Relaxed structures: Fm-3m ZrO2(111) on P42/ncm AuI(001)

5 cells of ZrO2(111) on 3 of AuI(001), with [1-21] along [110]; the film is strained by +1.0% and −2.8% in the plane and +1.1% along its normal. The learned potential PET-MAD placed the film on the substrate, for up to three pairs of terminations. DFT then relaxed up to 6 Å on each side of the interface, with the rest of the substrate held and the rest of the film rigid, and the same atoms of each slab alone.

The interface (18 Au, 18 I, 70 O and 35 Zr atoms), relaxed in r2SCAN+rVV10:
141
Lattice="4.2777 4.2777 0 -8.5554 4.2777 0 0 0 53.76" pbc="T T F"
I -4.277 2.143 6.531
I 0 2.143 6.531
I -4.277 6.42 6.531
Au 1.066 1.072 8.695
Au -5.343 3.21 8.697
Au -1.066 3.21 8.697
Au -3.211 5.349 8.695
Au 1.066 5.349 8.695
Au -5.343 7.488 8.697
I -6.416 4.278 10.857
I -2.139 4.278 10.857
I 2.139 4.278 10.857
I -4.278 2.139 13.564
I 0 2.139 13.564
I -4.278 6.417 13.564
Au -1.069 1.069 15.71
Au -3.208 3.208 15.71
Au 1.069 3.208 15.71
Au -5.347 5.347 15.71
Au -1.069 5.347 15.71
Au -3.208 7.486 15.71
I -6.416 4.278 17.856
I -2.139 4.278 17.856
I 2.139 4.278 17.856
I -4.285 2.162 20.576
I 0.008 2.15 20.607
I -4.266 6.418 20.564
Au -5.344 3.217 22.737
Au -1.095 3.224 22.734
Au 3.199 3.225 22.692
Au -7.483 5.335 22.744
Au 1.08 5.339 22.695
Au -3.207 5.361 22.724
I -6.439 4.237 24.898
I 2.099 4.236 24.853
I -2.195 4.269 24.888
O -1.812 3.095 27.914
O 1.592 3.966 27.928
O -7.826 4.832 27.908
O -4.392 5.677 27.892
O -0.968 6.528 27.895
Zr -1.28 1.087 28.71
Zr -3.866 3.641 28.706
Zr -0.431 4.503 28.714
Zr -6.422 6.21 28.715
Zr -3.006 7.056 28.699
O -3.262 1.686 29.462
O 0.171 2.536 29.47
O -5.824 4.242 29.451
O -2.406 5.099 29.452
O -4.963 7.66 29.459
O -1.307 1.06 30.869
O -3.877 3.632 30.871
O -0.455 4.486 30.872
O -6.436 6.189 30.873
O -3.014 7.048 30.868
Zr 0.125 2.493 31.628
Zr -5.863 4.203 31.625
Zr -2.443 5.062 31.625
Zr 0.98 5.916 31.625
Zr -5.006 7.626 31.624
O -1.869 3.065 32.375
O 1.553 3.921 32.374
O -7.859 4.777 32.375
O -4.434 5.634 32.377
O -1.013 6.488 32.377
O 0.085 2.453 33.849
O -5.904 4.164 33.849
O -2.481 5.019 33.849
O 0.941 5.875 33.849
O -5.048 7.586 33.849
Zr -1.903 3.032 34.599
Zr 1.519 3.887 34.599
Zr -7.892 4.743 34.599
Zr -4.47 5.598 34.599
Zr -1.048 6.454 34.599
O -1.324 1.043 35.348
O -3.891 3.609 35.348
O -0.469 4.465 35.348
O -6.458 6.176 35.348
O -3.035 7.031 35.348
O -1.911 3.023 36.816
O 1.511 3.879 36.816
O -7.9 4.734 36.816
O -4.478 5.59 36.816
O -1.056 6.445 36.816
Zr -1.333 1.035 37.566
Zr -3.899 3.602 37.566
Zr -0.477 4.457 37.566
Zr -6.466 6.169 37.566
Zr -3.044 7.024 37.566
O 0.102 2.468 38.315
O -5.887 4.18 38.315
O -2.465 5.035 38.315
O 0.957 5.891 38.315
O -5.032 7.602 38.315
O -1.341 1.027 39.783
O -3.907 3.594 39.783
O -0.485 4.449 39.783
O -6.474 6.16 39.783
O -3.052 7.016 39.783
Zr 0.093 2.461 40.533
Zr -5.896 4.172 40.533
Zr -2.474 5.028 40.533
Zr 0.949 5.883 40.533
Zr -5.04 7.595 40.533
O -1.895 3.039 41.282
O 1.527 3.894 41.282
O -7.883 4.75 41.282
O -4.461 5.606 41.282
O -1.039 6.461 41.282
O 0.064 2.43 42.749
O -5.924 4.142 42.749
O -2.502 4.997 42.749
O 0.92 5.853 42.749
O -5.069 7.564 42.749
Zr -1.931 3.004 43.493
Zr 1.491 3.859 43.493
Zr -7.92 4.715 43.493
Zr -4.498 5.57 43.493
Zr -1.076 6.426 43.493
O -1.354 1.012 44.253
O -3.92 3.578 44.253
O -0.498 4.434 44.253
O -6.487 6.145 44.253
O -3.065 7 44.253
O -1.97 2.961 45.664
O 1.452 3.816 45.664
O -7.959 4.672 45.664
O -4.537 5.528 45.664
O -1.114 6.383 45.664
Zr -1.363 1.002 46.418
Zr -3.93 3.569 46.418
Zr -0.508 4.425 46.418
Zr -6.497 6.136 46.418
Zr -3.074 6.991 46.418
O 0.023 2.385 47.236
O -5.965 4.096 47.236
O -2.543 4.952 47.236
O 0.879 5.807 47.236
O -5.11 7.518 47.236

The strained slab of Fm-3m ZrO2(111) alone (70 O and 35 Zr atoms), relaxed in r2SCAN+rVV10:
105
Lattice="4.2777 4.2777 0 -8.5554 4.2777 0 0 0 33.6" pbc="T T F"
O -1.822 3.112 7.133
O 1.6 3.968 7.133
O -7.811 4.824 7.133
O -4.389 5.679 7.133
O -0.967 6.535 7.133
Zr -1.291 1.079 7.944
Zr -3.857 3.645 7.944
Zr -0.435 4.501 7.944
Zr -6.424 6.212 7.944
Zr -3.002 7.067 7.944
O -3.255 1.681 8.693
O 0.168 2.536 8.693
O -5.821 4.247 8.693
O -2.399 5.103 8.693
O -4.966 7.669 8.693
O -1.306 1.064 10.105
O -3.872 3.631 10.105
O -0.45 4.486 10.105
O -6.439 6.197 10.105
O -3.017 7.053 10.105
Zr 0.127 2.497 10.86
Zr -5.862 4.208 10.86
Zr -2.44 5.063 10.86
Zr 0.983 5.919 10.86
Zr -5.006 7.63 10.86
O -1.867 3.069 11.611
O 1.555 3.925 11.611
O -7.856 4.78 11.611
O -4.434 5.636 11.611
O -1.012 6.491 11.611
O 0.087 2.458 13.084
O -5.902 4.169 13.084
O -2.48 5.024 13.084
O 0.943 5.88 13.084
O -5.046 7.591 13.084
Zr -1.901 3.037 13.834
Zr 1.521 3.892 13.834
Zr -7.89 4.748 13.834
Zr -4.468 5.603 13.834
Zr -1.046 6.459 13.834
O -1.322 1.048 14.583
O -3.889 3.614 14.583
O -0.467 4.47 14.583
O -6.456 6.181 14.583
O -3.033 7.036 14.583
O -1.909 3.028 16.051
O 1.513 3.884 16.051
O -7.898 4.739 16.051
O -4.476 5.595 16.051
O -1.054 6.45 16.051
Zr -1.331 1.04 16.801
Zr -3.897 3.607 16.801
Zr -0.475 4.462 16.801
Zr -6.464 6.173 16.801
Zr -3.042 7.029 16.801
O 0.103 2.473 17.55
O -5.885 4.184 17.55
O -2.463 5.04 17.55
O 0.959 5.896 17.55
O -5.03 7.607 17.55
O -1.339 1.032 19.018
O -3.905 3.599 19.018
O -0.483 4.454 19.018
O -6.472 6.165 19.018
O -3.05 7.021 19.018
Zr 0.095 2.466 19.768
Zr -5.894 4.177 19.768
Zr -2.472 5.033 19.768
Zr 0.951 5.888 19.768
Zr -5.038 7.599 19.768
O -1.893 3.044 20.517
O 1.529 3.899 20.517
O -7.882 4.755 20.517
O -4.459 5.61 20.517
O -1.037 6.466 20.517
O 0.066 2.435 21.984
O -5.923 4.146 21.984
O -2.5 5.002 21.984
O 0.922 5.858 21.984
O -5.067 7.569 21.984
Zr -1.929 3.008 22.728
Zr 1.493 3.864 22.728
Zr -7.918 4.72 22.728
Zr -4.496 5.575 22.728
Zr -1.074 6.431 22.728
O -1.352 1.017 23.488
O -3.918 3.583 23.488
O -0.496 4.439 23.488
O -6.485 6.15 23.488
O -3.063 7.005 23.488
O -1.968 2.966 24.899
O 1.454 3.821 24.899
O -7.957 4.677 24.899
O -4.535 5.532 24.899
O -1.112 6.388 24.899
Zr -1.361 1.007 25.653
Zr -3.928 3.574 25.653
Zr -0.506 4.43 25.653
Zr -6.495 6.141 25.653
Zr -3.073 6.996 25.653
O 0.025 2.39 26.471
O -5.964 4.101 26.471
O -2.542 4.956 26.471
O 0.881 5.812 26.471
O -5.108 7.523 26.471
